Relaxed point defects in TeS4Mg2Zn3 (P1)

Each is one defect in a periodic cell, named by the atoms that it adds and removes. Nearby atoms may have rearranged, and its site needn't be the most stable one. Unless it was free, the lattice is the bulk crystal's, which may come from another functional.

One S vacancy (Mg10S19Te5Zn15, charge +2), loosely relaxed in r2SCAN:
49
Lattice="-0.0165 8.9065 5.6858 -8.925 0.0345 5.6573 4.4786 -4.4333 8.4841" pbc="T T T"
Te -0.001 0.006 0.062
S -0.888 2.707 2.75
Zn -2.301 3.947 3.979
Mg 0.966 1.905 4.123
S -1.633 5.376 5.563
Te -0.103 -0.046 5.686
Mg -3.443 6.4 6.817
Mg 0.068 4.465 7.083
Zn -7.093 -0.961 7.224
Zn 1.877 -0.959 7.189
Zn -5.892 2.812 7.262
Zn -1.437 0.762 7.673
S -6.2 0.883 8.402
S 2.682 0.895 8.365
S 0.921 -2.645 8.527
Te -4.449 4.459 8.517
S -2.641 8.042 8.474
S -2.661 -0.899 8.571
S -0.948 2.762 8.567
S 0.896 6.226 8.587
Mg -4.717 8.443 9.567
Zn -0.892 -1.931 9.771
Mg 1.029 1.985 9.788
Zn -0.975 6.966 9.766
Mg -4.461 0.071 9.943
Zn 2.551 -3.447 9.991
Zn -2.607 3.469 10.105
Zn -6.378 5.424 10.07
Zn 2.546 5.441 10.086
S -1.771 -3.563 11.182
S -1.748 5.32 11.222
S -5.449 -1.688 11.321
S -7.097 3.599 11.316
Te -0.051 -0.032 11.389
S -3.542 1.798 11.41
S 1.84 3.617 11.38
S -5.462 7.145 11.405
Mg -3.5 -2.482 12.529
Zn -5.394 2.607 12.605
Zn 3.615 2.674 12.595
Mg -3.461 6.38 12.579
Mg 0.005 4.512 12.728
Zn -1.877 1.08 12.911
S -2.688 -0.778 14.096
S -0.957 2.774 14.178
Te -4.54 4.464 14.201
Mg -4.47 0.148 15.485
Zn -2.646 3.51 15.655
S -3.517 1.82 17.037

One S vacancy (Mg10S19Te5Zn15, charge -2), loosely relaxed in r2SCAN:
49
Lattice="-0.0165 8.9065 5.6858 -8.925 0.0345 5.6573 4.4786 -4.4333 8.4841" pbc="T T T"
Te -0.036 0.012 0.097
S -0.97 2.721 2.906
Mg 1.027 1.865 4.003
Mg -4.673 0.294 4.398
Zn -2.442 3.054 4.992
Te 0.04 -0.046 5.706
S -1.74 5.401 5.66
Zn -5.276 2.041 6.309
Zn -1.887 1.487 6.811
Mg -3.513 6.409 7.026
Mg 0 4.463 7.1
Zn -7.021 -0.994 7.205
Zn 1.942 -0.976 7.195
S -2.582 -0.624 8.342
Te -4.548 4.23 8.344
S -6.165 0.806 8.384
S 2.7 0.902 8.407
S 0.928 -2.63 8.551
S -0.868 2.745 8.62
S 0.881 6.223 8.589
S -2.79 8.146 8.654
Zn -0.946 -1.7 9.71
Mg -4.398 0.056 9.85
Zn -0.98 7.08 9.793
Mg 0.978 1.842 9.889
Zn -2.634 3.537 9.971
Zn -6.309 5.35 9.951
Zn 2.548 -3.424 10.128
Zn 2.551 5.434 10.078
S -1.786 -3.5 11.069
S -1.774 5.355 11.226
S -5.363 -1.718 11.314
S -7.133 3.585 11.301
S -5.47 7.122 11.278
S -3.531 1.821 11.37
S 1.822 3.612 11.385
Te 0.098 -0.156 11.583
Mg -3.393 -2.447 12.594
Zn -5.402 2.597 12.574
Mg -3.475 6.525 12.561
Zn 3.552 2.604 12.689
Mg -0.019 4.525 12.752
Zn -1.892 0.974 12.88
Te -4.522 4.496 14.148
S -2.755 -0.735 14.172
S -0.961 2.751 14.169
Mg -4.509 0.076 15.599
Zn -2.621 3.52 15.664
S -3.56 1.846 17.049

One S vacancy (Mg10S19Te5Zn15, charge +1, atomic moments summing to 0.3 μB), relaxed in r2SCAN:
49
Lattice="-0.0165 8.9065 5.6858 -8.925 0.0345 5.6573 4.4786 -4.4333 8.4841" pbc="T T T"
Te -0.026 -0.007 0.091
S -0.929 2.714 2.798
Mg 1.03 1.946 4.052
Zn -2.376 3.893 4.081
Mg -4.582 0.114 4.329
S -1.709 5.408 5.606
Te -0.061 -0.008 5.665
Zn -5.435 2.444 6.806
Mg -3.515 6.433 6.961
Mg 0.036 4.472 7.061
Zn -7.052 -1.001 7.21
Zn 1.876 -0.965 7.198
Zn -1.518 0.799 7.573
S -6.188 0.846 8.369
S 2.713 0.882 8.372
Te -4.502 4.328 8.429
S 0.914 -2.656 8.534
S -2.662 -0.896 8.537
S -0.947 2.751 8.547
S 0.858 6.223 8.582
S -2.752 8.117 8.607
Zn -0.92 -1.94 9.774
Mg 1.032 1.972 9.767
Zn -1.009 7.017 9.769
Mg -4.474 0.06 9.921
Zn 2.523 -3.475 10.05
Zn -6.33 5.419 10
Zn -2.64 3.495 10.054
Zn 2.519 5.434 10.071
S -1.764 -3.566 11.207
S -1.761 5.325 11.213
S -5.457 -1.704 11.316
S -7.096 3.623 11.313
S -5.454 7.157 11.339
Te -0.056 -0.024 11.368
S -3.546 1.802 11.393
S 1.824 3.608 11.376
Mg -3.503 -2.479 12.541
Zn -5.392 2.615 12.602
Zn 3.596 2.661 12.614
Mg -3.497 6.379 12.556
Mg -0.017 4.498 12.732
Zn -1.906 1.033 12.914
S -2.65 -0.822 14.12
S -0.972 2.752 14.173
Te -4.525 4.463 14.219
Mg -4.432 0.099 15.501
Zn -2.607 3.499 15.698
S -3.539 1.811 17.04

One S vacancy (Mg10S19Te5Zn15, charge -1, atomic moments summing to 0.5 μB), relaxed in r2SCAN:
49
Lattice="-0.0165 8.9065 5.6858 -8.925 0.0345 5.6573 4.4786 -4.4333 8.4841" pbc="T T T"
S -0.99 2.711 2.926
Mg 1.05 1.904 3.994
Mg -4.581 0.293 4.386
Zn -2.573 3.09 4.902
S -1.759 5.315 5.644
Te 0.002 0.009 5.688
Te -0.088 8.878 5.762
Zn -5.191 2.283 6.542
Zn -1.998 1.393 6.834
Mg -3.494 6.42 6.998
Mg 0.021 4.469 7.099
Zn -7.034 -0.976 7.187
Zn 1.888 -0.957 7.199
S -2.593 -0.651 8.35
S -6.136 0.855 8.318
S 2.735 0.881 8.402
Te -4.515 4.281 8.4
S 0.913 -2.635 8.545
S -0.913 2.714 8.545
S 0.891 6.239 8.579
S -2.771 8.139 8.64
Zn -0.952 -1.729 9.717
Mg -4.404 0.058 9.844
Mg 0.976 1.844 9.825
Zn -0.967 7.082 9.791
Zn -2.596 3.508 10.002
Zn -6.321 5.402 9.984
Zn 2.545 -3.425 10.114
Zn 2.544 5.424 10.077
S -1.765 -3.495 11.143
S -1.757 5.352 11.214
S -5.416 -1.691 11.3
S -7.099 3.608 11.309
S -5.441 7.184 11.287
S -3.522 1.8 11.381
S 1.806 3.586 11.359
Te 0.084 -0.139 11.547
Mg -3.48 -2.471 12.568
Zn -5.38 2.603 12.594
Mg -3.465 6.494 12.566
Zn 3.518 2.546 12.659
Mg -0.016 4.509 12.747
Zn -1.882 0.963 12.889
S -2.678 -0.825 14.17
S -0.963 2.741 14.18
Te -4.501 4.495 14.183
Mg -4.474 0.037 15.593
Zn -2.597 3.523 15.702
S -3.556 1.825 17.049

One Te vacancy (Mg10S20Te4Zn15, charge +2), relaxed in r2SCAN:
49
Lattice="-0.0165 8.9065 5.6858 -8.925 0.0345 5.6573 4.4786 -4.4333 8.4841" pbc="T T T"
S -0.958 2.753 2.846
Mg 0.973 1.908 4.091
Mg -4.434 0.047 4.248
Zn -2.6 3.515 4.416
S -1.727 5.39 5.577
Te -0.015 -0.019 5.736
S -3.52 1.795 5.719
Zn -5.345 2.608 6.918
Mg -3.522 6.414 6.908
Mg 0.007 4.464 7.069
Zn 1.918 -0.914 7.22
Zn -1.887 0.997 7.25
Zn -6.705 -1.131 7.441
S -6.238 0.903 8.326
S 2.742 0.909 8.402
S 0.957 -2.651 8.516
S -2.665 -0.834 8.51
S -0.987 2.747 8.506
Te -4.503 4.45 8.549
S -2.618 8.08 8.482
S 0.893 6.241 8.556
Zn -0.915 -1.837 9.728
Mg 0.962 1.962 9.712
Zn -0.92 7.069 9.82
Mg -4.489 0.106 9.884
Zn -2.593 3.501 10.055
Zn -6.386 5.4 10.067
Zn 2.584 5.435 10.058
Zn 2.239 -3.242 10.305
S -1.677 -3.582 11.181
S -1.729 5.353 11.205
S -5.412 -1.71 11.338
S -7.126 3.605 11.333
S -5.479 7.191 11.314
Te -0.03 0.004 11.374
S -3.553 1.806 11.387
S 1.815 3.63 11.358
Mg -3.267 -2.185 12.282
Zn 3.365 2.269 12.301
Mg -3.459 6.424 12.545
Zn -5.394 2.614 12.593
Mg -0.04 4.49 12.748
Zn -1.915 1.009 12.891
S -2.643 -0.866 14.172
S -0.993 2.735 14.163
Te -4.508 4.484 14.179
Mg -4.436 0.093 15.523
Zn -2.612 3.531 15.664
S -3.538 1.849 17.053

One Te vacancy (Mg10S20Te4Zn15, charge +1, atomic moments summing to 0.3 μB), relaxed in r2SCAN:
49
Lattice="-0.0165 8.9065 5.6858 -8.925 0.0345 5.6573 4.4786 -4.4333 8.4841" pbc="T T T"
S -0.94 2.737 2.826
Mg 1.007 1.92 4.066
Mg -4.431 0.083 4.207
Zn -2.57 3.547 4.388
S -1.683 5.437 5.533
Te -0.02 -0.005 5.708
S -3.517 1.824 5.705
Zn -5.38 2.608 6.903
Mg -3.495 6.41 6.869
Mg 0.005 4.494 7.049
Zn 1.89 -0.944 7.213
Zn -1.892 1.012 7.237
Zn -6.836 -1.036 7.302
S -6.189 0.885 8.348
S 2.742 0.899 8.382
S 0.914 -2.652 8.54
S -2.656 -0.827 8.488
S -0.959 2.756 8.497
Te -4.494 4.458 8.526
S 0.897 6.274 8.525
S -2.62 8.083 8.454
Mg 0.998 1.968 9.729
Zn -0.964 -1.836 9.788
Zn -0.927 7.072 9.787
Mg -4.447 0.027 9.938
Zn -2.589 3.496 10.038
Zn -6.379 5.443 10.039
Zn 2.562 5.458 10.058
Zn 2.389 -3.309 10.17
S -1.748 -3.551 11.232
S -1.731 5.359 11.191
S -7.115 3.631 11.314
S -5.454 7.215 11.296
S -5.411 -1.751 11.38
Te -0.026 0.008 11.375
S -3.555 1.811 11.38
S 1.826 3.645 11.357
Zn 3.552 2.638 12.532
Mg -3.466 6.427 12.545
Zn -5.393 2.626 12.59
Mg -3.583 -2.748 12.681
Mg -0.032 4.492 12.737
Zn -1.948 0.942 12.883
S -2.691 -0.938 14.134
S -0.994 2.715 14.141
Te -4.5 4.488 14.189
Mg -4.427 0.103 15.527
Zn -2.569 3.545 15.678
S -3.536 1.871 17.042

One Te vacancy (Mg10S20Te4Zn15, charge -3, atomic moments summing to 0.4 μB), relaxed in r2SCAN:
49
Lattice="-0.0165 8.9065 5.6858 -8.925 0.0345 5.6573 4.4786 -4.4333 8.4841" pbc="T T T"
S -0.964 2.795 2.914
Mg 0.99 1.961 4.03
Mg -4.349 0.079 4.099
Zn -2.492 3.645 4.442
S -1.621 5.498 5.587
Te -0.051 -0.013 5.677
S -3.534 1.846 5.692
Zn -5.464 2.535 6.898
Mg -3.424 6.464 6.873
Mg 0.006 4.518 7.078
Zn 1.815 -1.019 7.246
Zn -1.923 0.994 7.196
S -6.311 0.826 8.272
S -2.54 8.164 8.349
S 2.714 0.875 8.403
S 0.771 -2.663 8.546
S -2.7 -0.811 8.509
S -0.944 2.703 8.5
Te -4.463 4.412 8.457
S 0.892 6.216 8.584
Zn 3.204 -3.324 9.414
Zn -0.993 7.044 9.688
Zn -1.012 -1.911 9.844
Mg 1.018 1.995 9.814
Mg -4.591 0.012 9.858
Zn -2.596 3.471 10.015
Zn -6.279 5.488 10.022
Zn 2.452 5.409 10.142
S -1.786 5.341 11.189
S -5.317 7.236 11.248
S -1.854 -3.54 11.347
S -7.074 3.639 11.328
S -5.471 -1.724 11.363
Te -0.026 -0.007 11.39
S -3.586 1.772 11.356
S 1.778 3.619 11.406
Zn -7.508 7.909 12.42
Zn -5.386 2.62 12.634
Mg -3.495 6.418 12.573
Mg -0.036 4.501 12.708
Zn -1.946 0.912 12.895
Mg -3.983 -2.977 12.984
Zn 4.396 3.145 13.266
S -2.737 -0.94 14.118
S -1.003 2.71 14.157
Te -4.51 4.48 14.249
Mg -4.442 0.07 15.601
Zn -2.566 3.52 15.773
S -3.456 1.8 17.044

One Mg vacancy (Mg9S20Te5Zn15, charge -2), loosely relaxed in r2SCAN:
49
Lattice="-0.0165 8.9065 5.6858 -8.925 0.0345 5.6573 4.4786 -4.4333 8.4841" pbc="T T T"
S -0.975 2.665 2.871
Mg -4.437 0.042 4.239
Zn -2.538 3.438 4.338
Te 0.079 0.183 5.567
S -1.747 5.321 5.56
S -3.549 1.791 5.718
Te -0.052 8.86 5.736
Mg -3.472 6.377 6.926
Zn -5.418 2.489 6.991
Zn 1.786 -0.895 7.148
Zn -1.81 0.948 7.139
Mg 0.035 4.482 7.065
Zn -6.983 -0.906 7.228
S -6.211 0.878 8.396
S 2.769 0.87 8.406
S 0.908 -2.648 8.518
S -2.633 -0.823 8.489
S -0.967 2.725 8.507
Te -4.514 4.428 8.535
S -2.665 8.05 8.51
S 0.905 6.25 8.569
Zn -0.918 -1.837 9.746
Mg 1.003 1.935 9.71
Mg -4.5 0.092 9.858
Zn -0.876 7.157 9.853
Zn -2.59 3.51 10.033
Zn 2.576 -3.394 10.076
Zn -6.395 5.373 10.123
Zn 2.555 5.463 10.06
S -1.709 -3.543 11.209
S -1.723 5.368 11.218
S -5.42 -1.691 11.331
S 1.81 3.605 11.331
S -5.426 7.177 11.322
Te -0.033 0.008 11.38
S -3.562 1.829 11.391
S -7.15 3.614 11.354
Mg -3.473 -2.484 12.564
Zn -5.474 2.643 12.568
Zn 3.546 2.582 12.61
Mg -3.473 6.426 12.572
Mg -0.005 4.508 12.732
Zn -1.93 1.001 12.885
S -2.637 -0.833 14.164
S -0.958 2.74 14.169
Te -4.479 4.459 14.218
Mg -4.464 -0.029 15.629
Zn -2.582 3.503 15.729
S -3.538 1.806 17.048

One Mg vacancy (Mg9S20Te5Zn15, charge -1, atomic moments summing to 0.6 μB), relaxed in r2SCAN:
49
Lattice="-0.0165 8.9065 5.6858 -8.925 0.0345 5.6573 4.4786 -4.4333 8.4841" pbc="T T T"
S -0.971 2.587 2.951
Mg -4.476 0.022 4.234
Zn -2.571 3.436 4.352
Te 0.048 0.174 5.583
S -1.75 5.309 5.559
S -3.593 1.783 5.722
Te -0.056 8.87 5.731
Mg -3.493 6.358 6.908
Zn -5.447 2.491 7.022
Mg 0.029 4.486 7.064
Zn -6.986 -0.901 7.215
Zn 1.929 -0.867 7.156
Zn -1.876 1.06 7.168
S -2.594 -0.803 8.431
S -6.238 0.863 8.435
S 2.809 0.87 8.445
S 0.918 -2.583 8.468
S -0.958 2.751 8.528
S -2.699 8.064 8.477
Te -4.522 4.428 8.557
S 0.918 6.251 8.56
Zn -0.912 -1.829 9.741
Mg 1.017 1.94 9.726
Zn -0.911 7.139 9.713
Mg -4.455 0.112 9.838
Zn 2.566 -3.388 10.044
Zn -2.586 3.542 10.049
Zn -6.436 5.314 10.126
Zn 2.56 5.456 10.065
S -1.712 -3.54 11.184
S -1.697 5.438 11.201
S -5.388 -1.678 11.297
S 1.815 3.612 11.338
S -5.461 7.14 11.313
Te -0.03 0.006 11.374
S -3.535 1.839 11.398
S -7.173 3.514 11.381
Mg -3.458 -2.484 12.563
Zn -5.432 2.631 12.591
Zn 3.544 2.579 12.615
Mg -3.49 6.428 12.555
Mg 0.001 4.522 12.726
Zn -1.917 0.997 12.903
S -2.636 -0.84 14.179
S -0.961 2.754 14.163
Te -4.473 4.472 14.219
Mg -4.442 -0.081 15.683
Zn -2.588 3.485 15.731
S -3.544 1.785 17.06

One Zn vacancy (Mg10S20Te5Zn14, charge -2), relaxed in r2SCAN:
49
Lattice="-0.0165 8.9065 5.6858 -8.925 0.0345 5.6573 4.4786 -4.4333 8.4841" pbc="T T T"
Te -0.017 -0.021 0.071
S -0.973 2.736 2.846
Mg 0.926 1.836 4.136
Mg -4.447 0.069 4.189
Zn -2.585 3.493 4.399
Te -0.159 -0.188 5.565
S -1.726 5.332 5.582
S -3.559 1.812 5.729
Zn -5.387 2.603 6.968
Mg -3.426 6.451 6.988
Zn 1.763 -0.868 7.113
Mg 0.035 4.544 7.143
Zn -7.016 -1.018 7.231
Zn -1.784 0.982 7.162
S -6.204 0.905 8.384
S 2.73 0.892 8.388
S 0.916 -2.614 8.508
S -2.652 -0.825 8.479
S -0.962 2.729 8.509
S -2.729 8.147 8.492
Te -4.472 4.441 8.567
S 0.958 6.242 8.559
Zn -0.931 -1.848 9.724
Mg 0.995 1.977 9.737
Mg -4.469 0.04 9.877
Zn 2.531 5.462 10.017
Zn 2.503 -3.451 10.051
Zn -2.55 3.509 10.126
Zn -6.35 5.444 10.078
S -1.755 -3.517 11.195
S -5.435 -1.685 11.33
S -7.131 3.607 11.331
S -1.701 5.267 11.258
S -5.409 7.202 11.324
Te -0.027 0.003 11.365
S -3.564 1.766 11.394
S 1.84 3.609 11.353
Mg -3.389 6.398 12.494
Mg -3.498 -2.477 12.557
Zn -5.391 2.632 12.607
Zn 3.549 2.609 12.632
Mg -0.023 4.496 12.741
Zn -1.897 1.01 12.892
S -2.646 -0.821 14.168
S -0.933 2.7 14.196
Te -4.462 4.475 14.199
Mg -4.459 0.082 15.568
Zn -2.564 3.515 15.691
S -3.53 1.83 17.053

One Zn vacancy (Mg10S20Te5Zn14, charge -1, atomic moments summing to 0.6 μB), relaxed in r2SCAN:
49
Lattice="-0.0165 8.9065 5.6858 -8.925 0.0345 5.6573 4.4786 -4.4333 8.4841" pbc="T T T"
Te -0.022 -0.018 0.077
S -0.993 2.761 2.831
Mg 0.953 1.897 4.007
Mg -4.472 0.061 4.203
Zn -2.584 3.523 4.41
Te -0.114 -0.144 5.582
S -1.725 5.349 5.603
S -3.574 1.825 5.718
Zn -5.392 2.626 6.964
Mg -3.397 6.479 7.032
Zn 1.837 -1.008 7.134
Zn -7.02 -1.011 7.23
Zn -1.929 0.964 7.189
Mg 0.033 4.57 7.155
S 2.685 0.863 8.311
S -6.175 0.903 8.372
S 0.907 -2.652 8.526
S -2.664 -0.856 8.48
S -0.959 2.698 8.463
Te -4.466 4.45 8.573
S 0.942 6.286 8.614
S -2.662 8.164 8.586
Zn -0.93 -1.848 9.744
Mg 0.996 1.964 9.725
Mg -4.446 0.067 9.893
Zn 2.539 5.442 10.017
Zn 2.516 -3.454 10.071
Zn -2.52 3.553 10.092
Zn -6.373 5.428 10.067
S -1.755 -3.527 11.192
S -5.409 -1.702 11.308
S -7.164 3.576 11.327
S 1.835 3.598 11.343
S -1.668 5.339 11.259
S -5.435 7.181 11.326
Te -0.025 0.008 11.365
S -3.523 1.807 11.384
Mg -3.434 6.365 12.505
Mg -3.48 -2.482 12.57
Zn -5.391 2.616 12.567
Zn 3.547 2.609 12.633
Mg -0.019 4.47 12.743
Zn -1.883 1.024 12.908
S -2.649 -0.81 14.168
S -0.914 2.708 14.225
Te -4.482 4.433 14.193
Mg -4.484 0.097 15.531
Zn -2.57 3.502 15.702
S -3.548 1.817 17.048

One interstitial S atom (Mg10S21Te5Zn15, charge -2), loosely relaxed in r2SCAN:
51
Lattice="-0.0165 8.9065 5.6858 -8.925 0.0345 5.6573 4.4786 -4.4333 8.4841" pbc="T T T"
S -1.153 2.734 2.877
Mg -4.473 -0.039 4.267
Zn -2.689 3.379 4.455
Te 0.062 0.076 5.609
S -1.762 5.227 5.553
S -3.529 1.635 5.808
Te -0.068 8.584 5.847
Mg -3.457 6.468 6.782
S -7.329 2.526 6.971
Mg 0.054 4.418 6.973
Zn 1.915 -0.977 7.152
Zn -1.803 0.895 7.261
Zn -6.927 -1.053 7.37
Zn -5.159 2.149 7.385
S 2.645 0.955 8.311
Te -4.514 4.536 8.345
S -0.95 2.752 8.452
S -2.699 8.028 8.512
S 0.926 -2.635 8.575
S -2.568 -0.873 8.616
S 0.876 6.098 8.592
S -5.841 0.401 8.833
Mg -7.808 1.957 9.313
Mg 0.944 1.9 9.717
Zn -2.533 3.858 9.823
Zn -0.902 7.125 9.762
Zn -0.894 -1.907 9.865
Zn -6.367 5.422 9.956
Zn 2.588 -3.458 10.065
Zn 2.48 5.295 10.12
Mg -4.157 -0.152 10.531
S -3.506 2.266 11.099
S -7.118 3.581 11.162
S -1.699 5.498 11.245
S -1.759 -3.571 11.329
Te -0.031 0.01 11.412
S 1.747 3.472 11.394
S -5.438 7.1 11.353
S -5.473 -2.09 11.504
Zn -5.372 2.638 12.471
Zn -1.897 1.422 12.6
Zn 3.535 2.448 12.571
Mg 0.022 4.595 12.724
Mg -3.473 6.446 12.663
S -3.405 -0.203 12.925
Mg -3.398 -2.567 12.996
S -0.976 2.888 14.149
Te -4.542 4.447 14.205
Mg -4.368 -0.028 15.278
Zn -2.63 3.555 15.747
S -3.57 1.76 16.934

One interstitial S atom (Mg10S21Te5Zn15, charge -1, atomic moments summing to 0.7 μB), loosely relaxed in r2SCAN:
51
Lattice="-0.0165 8.9065 5.6858 -8.925 0.0345 5.6573 4.4786 -4.4333 8.4841" pbc="T T T"
S -1.111 2.715 2.862
Mg -4.483 -0.03 4.258
Zn -2.652 3.383 4.454
Te 0.053 0.058 5.609
S -1.754 5.225 5.558
S -3.5 1.642 5.777
Te -0.095 8.616 5.809
S -7.272 2.589 6.754
Mg -3.437 6.44 6.826
Mg 0.042 4.417 7.003
Zn 1.882 -0.959 7.174
Zn -1.796 0.899 7.247
Zn -6.98 -1.047 7.309
Zn -5.114 2.226 7.31
S 2.625 0.945 8.341
Te -4.494 4.511 8.422
S -0.963 2.732 8.473
S -2.693 8.031 8.525
S 0.934 -2.631 8.569
S -2.576 -0.878 8.583
S 0.882 6.115 8.587
S -5.933 0.504 8.715
Mg -7.829 1.99 9.357
Mg 0.939 1.927 9.74
Zn -0.897 -1.904 9.839
Zn -0.913 7.092 9.774
Zn -2.544 3.733 9.896
Zn -6.374 5.425 9.997
Zn 2.579 -3.477 10.054
Zn 2.515 5.336 10.094
Mg -4.216 -0.144 10.356
S -3.531 2.097 11.192
S -7.125 3.576 11.19
S -1.706 5.437 11.242
S -1.756 -3.571 11.293
Te -0.016 -0.008 11.408
S 1.777 3.52 11.379
S -5.445 7.115 11.354
S -5.454 -1.976 11.462
Zn -5.413 2.619 12.519
Zn 3.518 2.451 12.574
Mg -3.473 6.429 12.631
Zn -1.801 1.391 12.666
Mg 0.036 4.589 12.729
Mg -3.454 -2.601 12.84
S -3.303 -0.191 13.207
S -0.936 2.884 14.179
Te -4.529 4.438 14.195
Mg -4.473 0.012 15.423
Zn -2.626 3.533 15.732
S -3.563 1.768 16.971

One interstitial Te atom (Mg10S20Te6Zn15, charge -2), loosely relaxed in r2SCAN:
51
Lattice="-0.0165 8.9065 5.6858 -8.925 0.0345 5.6573 4.4786 -4.4333 8.4841" pbc="T T T"
S -0.952 2.773 2.834
Mg 0.859 1.878 4.149
Zn -2.454 3.93 4.267
Mg -4.174 -0.16 4.815
S -3.497 2.304 5.424
S -1.659 5.569 5.667
Te -0.09 -0.026 5.851
Zn -5.361 2.638 6.812
Zn -2.005 1.366 6.984
Mg -3.496 6.468 7.033
Mg 0.01 4.586 7.134
Zn -7.003 -0.966 7.164
S -3.647 -0.164 7.164
Zn 1.791 -1.048 7.343
S -6.402 1.033 8.325
S 2.701 0.811 8.419
S -1.017 2.845 8.509
Te -4.562 4.447 8.556
S 0.927 6.274 8.638
S 1.045 -2.826 8.679
S -2.555 8.036 8.662
Mg 1.013 2.066 9.64
Te -2.659 -1.694 9.676
Mg -4.564 0.151 9.682
Zn -0.891 7.001 9.915
Zn 2.752 -3.545 10.13
Zn -2.646 3.561 10.091
Zn -6.533 5.275 10.079
Zn 2.579 5.484 10.153
Zn -0.379 -2.322 10.415
Te 0.067 0.154 11.281
S -3.603 1.823 11.334
S -1.778 5.332 11.343
S -5.605 -1.624 11.413
S -7.22 3.496 11.431
S 1.761 3.636 11.374
S -5.576 6.777 11.457
S -1.36 -4.057 11.676
Mg -3.326 -2.448 12.238
Zn -5.424 2.516 12.63
Zn 3.562 2.732 12.606
Zn -1.897 0.995 12.782
Mg -0.035 4.475 12.825
Mg -3.536 6.334 12.825
S -2.638 -0.82 14.027
Te -4.352 -4.317 14.11
S -0.972 2.685 14.193
Te -4.544 4.233 14.347
Mg -4.408 0.026 15.482
Zn -2.484 3.444 15.863
S -3.618 1.733 17.061

One interstitial Te atom (Mg10S20Te6Zn15, charge -1, atomic moments summing to 0.6 μB), loosely relaxed in r2SCAN:
51
Lattice="-0.0165 8.9065 5.6858 -8.925 0.0345 5.6573 4.4786 -4.4333 8.4841" pbc="T T T"
Zn -1.729 0.888 1.668
S -0.965 2.767 2.859
Mg 0.883 1.902 4.141
Zn -2.482 3.842 4.307
Mg -4.212 -0.119 4.807
S -3.537 2.206 5.504
S -1.68 5.52 5.664
Te -0.049 -0.04 5.818
Zn -5.406 2.652 6.863
Zn -1.904 1.371 6.99
Mg -3.493 6.469 7.022
Mg 0.024 4.585 7.124
Zn -7.045 -0.945 7.19
Zn 1.826 -1.061 7.325
S -3.498 -0.195 7.355
S -6.376 1.017 8.334
S 2.699 0.794 8.41
S -0.979 2.841 8.513
Te -4.55 4.453 8.557
S 0.917 6.281 8.632
S 1.078 -2.823 8.659
S -2.605 8.053 8.675
Te -2.613 -1.758 9.485
Mg 1.035 2.054 9.658
Mg -4.599 0.119 9.768
Zn -0.916 7.007 9.889
Zn -2.637 3.521 10.063
Zn -6.506 5.324 10.061
Zn 2.563 5.462 10.124
Zn -0.314 -2.23 10.371
Te 0.053 0.166 11.33
S -3.59 1.791 11.333
S -1.771 5.309 11.299
S -5.558 -1.649 11.381
S -7.191 3.536 11.405
S 1.764 3.641 11.381
S -5.578 6.892 11.424
S -1.429 -3.909 11.623
Mg -3.365 -2.421 12.302
Zn -5.441 2.481 12.6
Zn 3.542 2.71 12.625
Mg -3.589 6.227 12.685
Zn -1.908 1.025 12.837
Mg -0.042 4.487 12.821
Te -4.376 -4.33 14.129
S -2.654 -0.806 14.054
S -0.982 2.716 14.214
Te -4.587 4.202 14.314
Mg -4.428 0.041 15.511
Zn -2.517 3.472 15.85
S -3.617 1.762 17.068

One interstitial Mg atom (Mg11S20Te5Zn15, charge +2), loosely relaxed in r2SCAN:
51
Lattice="-0.0165 8.9065 5.6858 -8.925 0.0345 5.6573 4.4786 -4.4333 8.4841" pbc="T T T"
S -0.996 2.755 2.844
Mg 0.972 2.126 4.067
Mg 1.812 -0.876 4.199
Mg -4.448 0.079 4.203
Zn -2.602 3.521 4.393
S -1.734 5.334 5.58
Te -0.105 0.075 5.746
S -3.567 1.814 5.734
Zn -5.365 2.729 6.88
Mg -3.48 6.392 6.916
Zn -7.018 -0.916 6.962
Mg -0.031 4.476 7.065
Zn 1.84 -0.92 7.33
Zn -2.034 1.129 7.342
S 2.738 0.918 8.381
S -2.583 -0.819 8.472
S -6.175 0.855 8.455
S -0.961 2.771 8.544
S -2.664 8.077 8.5
S 0.933 -2.649 8.553
Te -4.491 4.444 8.58
S 0.932 6.259 8.58
Zn -0.885 -1.843 9.783
Mg 0.986 1.928 9.754
Zn -1.066 7.028 9.795
Mg -4.228 0.143 9.932
Zn -6.38 5.475 10.047
Zn 2.583 -3.421 10.065
Zn -2.575 3.536 10.088
Zn 2.657 5.221 10.095
S -1.709 -3.534 11.188
S -5.428 -1.679 11.311
S -1.714 5.364 11.254
S -5.387 7.197 11.291
Te -0.041 0.004 11.396
S -3.511 1.866 11.443
S 1.798 3.559 11.386
S -7.1 3.685 11.378
Mg -3.389 -2.471 12.562
Zn -5.39 2.637 12.607
Zn 3.549 2.56 12.615
Mg -3.466 6.437 12.573
Mg 0.002 4.497 12.776
Zn -1.876 1.034 12.933
S -2.663 -0.806 14.177
S -0.952 2.751 14.199
Te -4.433 4.457 14.194
Te 4.397 4.479 14.18
Mg -4.47 0.112 15.565
Zn -2.554 3.502 15.735
S -3.541 1.833 17.056
